Relaxed crystal structures

BiInWSe5 (Pca21), relaxed in r2SCAN+rVV10:
{"group": "Pca2_1", "cell": {"a": 6.552, "b": 3.899, "c": 32.019}, "sites": [["Bi", "4a", 0.0759, 0.2487, 0], ["In", "4a", 0.0817, 0.2482, 0.1254], ["W", "4a", 0.2406, 0.685, 0.8091], ["Se", "4a", 0.0719, 0.2136, 0.8524], ["Se", "4a", 0.0884, 0.2521, 0.4459], ["Se", "4a", 0.0888, 0.2506, 0.5679], ["Se", "4a", 0.0915, 0.2127, 0.2663], ["Se", "4a", 0.2445, 0.7481, 0.1692]]}

BiInWSe5 (P3), relaxed in r2SCAN+rVV10:
{"group": "P3", "cell": {"a": 6.799, "c": 20.35}, "sites": [["W", "1a", 0, 0, 0], ["W", "3d", 0.5004, 0.0007, -0.0003], ["Se", "1b", "1/3", "2/3", 0.0791], ["Se", "3d", 0.3335, 0.1667, 0.0801], ["Se", "1b", "1/3", "2/3", 0.9198], ["Se", "3d", 0.3326, 0.1663, 0.9195], ["Se", "1a", 0, 0, 0.2454], ["Se", "1b", "1/3", "2/3", 0.2494], ["Se", "1c", "2/3", "1/3", 0.247], ["Bi", "3d", 0.332, 0.0042, 0.3286], ["Se", "3d", 0.3452, 0.348, 0.4294], ["Bi", "1a", 0, 0, 0.5088], ["In", "1c", "2/3", "1/3", 0.5093], ["Se", "3d", 0.3468, 0.0197, 0.5942], ["In", "3d", 0.3395, 0.319, 0.6852], ["Se", "1a", 0, 0, 0.7536], ["Se", "1b", "1/3", "2/3", 0.7417], ["Se", "1c", "2/3", "1/3", 0.7586]]}

BiInWSe5 (P1), relaxed in r2SCAN+rVV10:
{"group": "P1", "cell": {"a": 6.801, "b": 6.795, "c": 20.292, "alpha": 87.44, "beta": 91.3, "gamma": 119.97}, "sites": [["W", "1a", 0.1667, 0, 0], ["W", "1a", 0.6651, -0.0023, 0.0001], ["W", "1a", 0.1665, 0.4988, 0], ["W", "1a", 0.6676, 0.498, 0.0001], ["Se", "1a", -0.0021, 0.1547, 0.0803], ["Se", "1a", 0.4997, 0.1544, 0.0808], ["Se", "1a", 0.0018, 0.6566, 0.0804], ["Se", "1a", 0.5001, 0.6526, 0.0805], ["Se", "1a", -0.0018, 0.1762, 0.9195], ["Se", "1a", 0.4993, 0.1755, 0.9194], ["Se", "1a", 0.0011, 0.6777, 0.9195], ["Se", "1a", 0.5, 0.6743, 0.92], ["Se", "1a", 0.159, 0.1342, 0.2483], ["Se", "1a", 0.489, 0.8077, 0.2474], ["Se", "1a", 0.8186, 0.4645, 0.2481], ["Bi", "1a", 0.4891, 0.1247, 0.3309], ["Bi", "1a", 0.1535, 0.4567, 0.3289], ["Bi", "1a", 0.8244, 0.792, 0.329], ["Se", "1a", 0.4889, 0.453, 0.4325], ["Se", "1a", 0.825, 0.1101, 0.4298], ["Se", "1a", 1.1534, 0.7741, 0.4299], ["In", "1a", 0.1634, 0.105, 0.5059], ["In", "1a", 0.8149, 0.4308, 0.5059], ["Se", "1a", 0.4893, 0.0778, 0.5823], ["Se", "1a", 1.1265, 0.406, 0.5866], ["Se", "1a", 0.8518, 0.7687, 0.5865], ["Bi", "1a", 0.4894, 0.4118, 0.6791], ["In", "1a", 0.8317, 0.1009, 0.679], ["In", "1a", 0.147, 0.7585, 0.6788], ["Se", "1a", 1.1469, 1.0718, 0.7538], ["Se", "1a", 0.4892, 0.7646, 0.7456], ["Se", "1a", 0.8323, 0.415, 0.7539]]}

BiInWSe5 (P3), relaxed in r2SCAN+rVV10:
{"group": "P3", "cell": {"a": 6.835, "c": 20.656}, "sites": [["W", "1a", 0, 0, 0], ["W", "3d", 0.501, 0.0002, -0.0004], ["Se", "1b", "1/3", "2/3", 0.0777], ["Se", "3d", 0.3335, 0.166, 0.0787], ["Se", "1b", "1/3", "2/3", 0.9206], ["Se", "3d", 0.3331, 0.1648, 0.9213], ["Se", "1a", 0, 0, 0.242], ["Se", "1b", "1/3", "2/3", 0.2449], ["Se", "1c", "2/3", "1/3", 0.2438], ["Bi", "3d", 0.3319, 0.003, 0.3235], ["Se", "3d", 0.3458, 0.3428, 0.4212], ["Bi", "1a", 0, 0, 0.5026], ["In", "1c", "2/3", "1/3", 0.5028], ["Se", "3d", 0.3513, -0.0313, 0.57], ["In", "3d", 0.3351, 0.0072, 0.6907], ["Se", "3d", 0.3314, 0.336, 0.7529]]}

BiInWSe5 (P1), relaxed in r2SCAN+rVV10:
{"group": "P1", "cell": {"a": 5.808, "b": 8.877, "c": 21.043, "alpha": 89.24, "beta": 89.64, "gamma": 109.31}, "sites": [["W", "1a", 0.08, 0, 0], ["W", "1a", 0.6802, 0.2001, -0.001], ["W", "1a", 0.2819, 0.3991, -0.0005], ["W", "1a", 0.8812, 0.5996, -0.0006], ["W", "1a", 0.4815, 0.8009, -0.0006], ["Se", "1a", 0.4103, -0.0029, 0.0781], ["Se", "1a", 0.0086, 0.1967, 0.0777], ["Se", "1a", 0.613, 0.397, 0.0776], ["Se", "1a", 0.2122, 0.5963, 0.0775], ["Se", "1a", 0.81, 0.796, 0.078], ["Se", "1a", 0.4151, 0.0035, 0.9213], ["Se", "1a", 0.0172, 0.2027, 0.9209], ["Se", "1a", 0.6179, 0.4034, 0.9206], ["Se", "1a", 0.2192, 0.6028, 0.9214], ["Se", "1a", 0.8183, 0.8024, 0.9215], ["Bi", "1a", 0.8806, 0.308, 0.2364], ["Bi", "1a", 0.5184, 0.6236, 0.2328], ["Se", "1a", 0.6587, -0.0161, 0.2371], ["Se", "1a", 0.3377, 0.2969, 0.2353], ["Se", "1a", 1.0167, 0.6721, 0.2385], ["In", "1a", 0.6902, -0.0363, 0.3577], ["In", "1a", 1.0261, 0.6449, 0.366], ["Se", "1a", 0.17, -0.029, 0.3685], ["Se", "1a", 0.8059, 0.3219, 0.3646], ["Se", "1a", 0.4989, 0.6386, 0.3625], ["Bi", "1a", 0.182, -0.0386, 0.4989], ["In", "1a", 0.8854, 0.2992, 0.4965], ["Se", "1a", 0.6758, -0.0206, 0.4841], ["Se", "1a", 0.3449, 0.2908, 0.5074], ["Se", "1a", 0.9638, 0.6092, 0.4951], ["In", "1a", 0.2894, 0.2891, 0.6356], ["In", "1a", 0.9546, 0.6094, 0.6318], ["Se", "1a", 0.1597, -0.0683, 0.6387], ["Se", "1a", 0.8248, 0.2892, 0.6221], ["Se", "1a", 0.4826, 0.616, 0.6332], ["Bi", "1a", 1.1209, -0.0543, 0.7668], ["Bi", "1a", 0.4701, 0.6279, 0.7633], ["Se", "1a", 0.6555, -0.0466, 0.7658], ["Se", "1a", 0.3513, 0.2676, 0.7556], ["Se", "1a", 0.9701, 0.5808, 0.7593]]}

BiInWSe5 (P-1), relaxed in r2SCAN+rVV10:
{"group": "P-1", "cell": {"a": 6.809, "b": 6.776, "c": 40.285, "alpha": 89.17, "beta": 89.66, "gamma": 120.14}, "sites": [["Bi", "2i", 0.3302, 0.6606, 0.5], ["Se", "2i", 0.323, -0.0066, 0.5475], ["Se", "2i", 0.0053, 0.3288, 0.5435], ["Se", "2i", 0.6704, 0.6594, 0.5435], ["In", "2i", 0.0137, 0.6499, 0.5847], ["In", "2i", 0.3525, 0.3269, 0.5847], ["Se", "2i", -0.0164, -0.0165, 0.6204], ["Se", "2i", 0.3384, 0.6337, 0.6247], ["Se", "2i", 0.6876, 0.3321, 0.6247], ["In", "2i", 0.0272, 0.306, 0.6643], ["In", "2i", 0.698, 0.6488, 0.6643], ["Se", "2i", 0.6849, -0.0267, 0.7012], ["Se", "2i", 0.0225, 0.6396, 0.7028], ["Se", "2i", 0.3559, 0.3024, 0.7028], ["Bi", "2i", 0.016, -0.0351, 0.7531], ["Bi", "2i", 0.349, 0.6296, 0.7527], ["Bi", "2i", 0.6838, 0.3003, 0.7534], ["Se", "2i", 0.3417, -0.0429, 0.7947], ["Se", "2i", 0.0153, 0.296, 0.7941], ["Se", "2i", 0.6746, 0.6247, 0.7942], ["Se", "2i", 0.3464, 0.1852, 0.8788], ["Se", "2i", 0.8446, 0.183, 0.879], ["Se", "2i", 0.3464, 0.6835, 0.8787], ["Se", "2i", 0.8482, 0.6849, 0.879], ["W", "2i", 0.1747, 0.3446, 0.9194], ["W", "2i", 0.675, 0.3451, 0.9194], ["W", "2i", 0.1765, 0.8455, 0.9194], ["W", "2i", 0.675, 0.844, 0.9194], ["Se", "2i", 0.3378, 0.1733, 0.9599], ["Se", "2i", 0.8372, 0.1724, 0.9599], ["Se", "2i", 0.3378, 0.6725, 0.9599], ["Se", "2i", 0.8388, 0.6733, 0.9599]]}

BiInWSe5 (P-3), relaxed in r2SCAN+rVV10:
{"group": "P-3", "cell": {"a": 6.797, "c": 40.746}, "sites": [["In", "2d", "1/3", "2/3", 0], ["Se", "6g", 0.332, -0.0002, 0.0378], ["Bi", "6g", 0.3353, 0.3352, 0.088], ["Se", "2c", 0, 0, 0.1285], ["Se", "2d", "1/3", "2/3", 0.1287], ["Se", "2d", "2/3", "1/3", 0.1288], ["Se", "2c", 0, 0, 0.2131], ["Se", "6g", 0.5001, 0, 0.2126], ["W", "2d", "1/3", "2/3", 0.2527], ["W", "6g", 0.334, 0.167, 0.2528], ["Se", "2c", 0, 0, 0.2926], ["Se", "6g", 0.4998, -0.0005, 0.2928], ["Se", "2c", 0, 0, 0.3811], ["Se", "2d", "1/3", "2/3", 0.3749], ["Se", "2d", "2/3", "1/3", 0.3748], ["In", "6g", 0.3491, 0.0001, 0.41], ["Se", "6g", 0.3393, 0.3391, 0.4551], ["Bi", "2d", "1/3", "2/3", 0.5]]}

BiInWSe5 (C2/m), relaxed in r2SCAN+rVV10:
{"group": "C2/m", "cell": {"a": 17.113, "b": 7.378, "c": 8.393, "beta": 112.49}, "sites": [["In", "4i", 0.1745, 0, 0.1083], ["Bi", "4i", 0.53, 0, 0.252], ["W", "4i", 0.1707, 0, 0.6373], ["Se", "4i", 0.0653, 0, 0.3669], ["Se", "4i", 0.294, 0, 0.5734], ["Se", "8j", 0.1602, 0.2494, 0.7953], ["Se", "4g", 0, 0.2553, 0]]}

In2WSe4 (Pnma), no spin, relaxed in r2SCAN+rVV10:
{"group": "Pnma", "cell": {"a": 9.642, "b": 7.134, "c": 12.306}, "sites": [["W", "4c", 0.2508, 0.25, 0.4437], ["In", "4c", 0.6247, 0.25, 0.3863], ["In", "4c", 0.9498, 0.25, 0.628], ["Se", "4c", 0.0159, 0.25, 0.3932], ["Se", "4c", 0.252, 0.25, 0.6317], ["Se", "8d", 0.372, 0.99, 0.3843]]}

BiInWSe5 (P-1), relaxed in r2SCAN+rVV10:
{"group": "P-1", "cell": {"a": 6.816, "b": 6.807, "c": 40.736, "alpha": 89.9, "beta": 90.29, "gamma": 120.26}, "sites": [["Se", "1a", 0, 0, 0], ["Se", "2i", 0.3321, 0.6639, 0], ["Bi", "2i", 0.3342, -0.0006, 0.0491], ["Bi", "2i", 0.0002, 0.3326, 0.0499], ["Bi", "2i", 0.6673, 0.6665, 0.0499], ["Se", "2i", 0.6651, -0.0005, 0.0905], ["Se", "2i", 0.0044, 0.6689, 0.0904], ["Se", "2i", 0.3344, 0.3295, 0.0903], ["Se", "2i", 0.3414, 0.0002, 0.1734], ["Se", "2i", 0.843, 0.0002, 0.1737], ["Se", "2i", 0.3415, 0.5019, 0.1737], ["Se", "2i", 0.8397, 0.4987, 0.1737], ["W", "2i", 0.177, 0.1677, 0.2136], ["W", "2i", 0.6762, 0.1661, 0.2136], ["W", "2i", 0.1753, 0.6669, 0.2136], ["W", "2i", 0.6762, 0.667, 0.2138], ["Se", "2i", 0.3441, 0.0006, 0.2535], ["Se", "2i", 0.8449, 0.0009, 0.2537], ["Se", "2i", 0.344, 0.5013, 0.2538], ["Se", "2i", 0.8434, 0.5, 0.2538], ["Se", "2i", 0.3423, 0.0046, 0.3428], ["Se", "2i", 0.0134, 0.3365, 0.3364], ["Se", "2i", 0.6808, 0.6749, 0.3344], ["In", "2i", -0.0079, 0.0014, 0.3722], ["In", "2i", 0.354, 0.6587, 0.3707], ["In", "2i", 0.6954, 0.358, 0.3694], ["Se", "2i", 0.6723, -0.0198, 0.4171], ["Se", "2i", -0.0176, 0.6578, 0.4161], ["Se", "2i", 0.3413, 0.3484, 0.4162], ["Bi", "2i", 0.0143, 0.341, 0.4591], ["In", "2i", 0.6747, 0.6642, 0.4587], ["Se", "1b", 0, 0, 0.5], ["Se", "2i", 0.3558, 0.671, 0.5013]]}

BiInSe3 (P1), no spin, relaxed in r2SCAN+rVV10:
{"group": "P1", "cell": {"a": 7.045, "b": 7.058, "c": 13.105, "alpha": 95.09, "beta": 79.71, "gamma": 120.03}, "sites": [["Se", "1a", 0, 0, 0], ["Se", "1a", 0.3325, 0.6697, 0.0014], ["Se", "1a", 0.6696, 0.3366, 0.0005], ["Bi", "1a", 0.2936, 0.0041, 0.1228], ["Bi", "1a", 0.9579, 0.3331, 0.1233], ["Bi", "1a", 0.6291, 0.6684, 0.1231], ["Se", "1a", 0.2536, 0.3424, 0.2782], ["Se", "1a", 0.5674, 1.0056, 0.2776], ["Se", "1a", 0.9043, 0.6559, 0.2767], ["Bi", "1a", 0.868, 0.0018, 0.3999], ["In", "1a", 0.5351, 0.3344, 0.3993], ["Se", "1a", 0.1718, 0.036, 0.5323], ["Se", "1a", 0.7889, 0.3127, 0.532], ["Se", "1a", 0.5115, 0.6516, 0.5324], ["In", "1a", 0.1178, 0.3223, 0.6736], ["In", "1a", 0.4563, 0.024, 0.675], ["In", "1a", 0.7558, 0.6625, 0.6752], ["Se", "1a", 0.743, 0.0031, 0.7764], ["Se", "1a", 0.0827, 0.6686, 0.756], ["Se", "1a", 0.4058, 0.3357, 0.7859]]}

BiInSe3 (P3), no spin, relaxed in r2SCAN+rVV10:
{"group": "P3", "cell": {"a": 7.127, "c": 13.026}, "sites": [["Se", "1a", 0, 0, 0], ["Se", "1b", "1/3", "2/3", -0.0029], ["Se", "1c", "2/3", "1/3", -0.0002], ["Bi", "3d", 0.3336, 0.0005, 0.1199], ["Se", "3d", 0.3452, 0.3301, 0.2671], ["Bi", "1a", 0, 0, 0.3961], ["In", "1c", "2/3", "1/3", 0.3979], ["Se", "3d", 0.3517, 0.9745, 0.4951], ["In", "3d", 0.3357, 0.0059, 0.6884], ["Se", "3d", 0.3311, 0.3341, 0.7781]]}

BiInWSe5 (P21/c), relaxed in r2SCAN+rVV10:
{"group": "P2_1/c", "cell": {"a": 6.78, "b": 40.814, "c": 6.797, "beta": 119.92}, "sites": [["Bi", "4e", 0.1597, 0, 0.3194], ["Bi", "4e", 0.1623, 0.091, 0.9999], ["In", "4e", 0.1487, 0.5902, 0.1576], ["In", "4e", 0.4914, 0.59, 0.8427], ["W", "4e", 0.1973, 0.75, 0.3139], ["W", "4e", 0.302, 0.25, 0.1868], ["Se", "4e", -0.0314, 0.2099, 0.0188], ["Se", "4e", -0.0309, 0.21, 0.5188], ["Se", "4e", 0.1575, 0.0448, 0.646], ["Se", "4e", 0.1707, 0.6276, 0.8455], ["Se", "4e", 0.1756, 0.1276, 0.3457], ["Se", "4e", 0.1986, 0.5432, 0.5], ["Se", "4e", 0.5314, 0.7103, 0.4797], ["Se", "4e", 0.5305, 0.7099, 0.9795], ["Se", "4e", 0.479, 0.6237, 0.5006], ["Se", "4e", 0.4886, 0.5447, 0.1466]]}
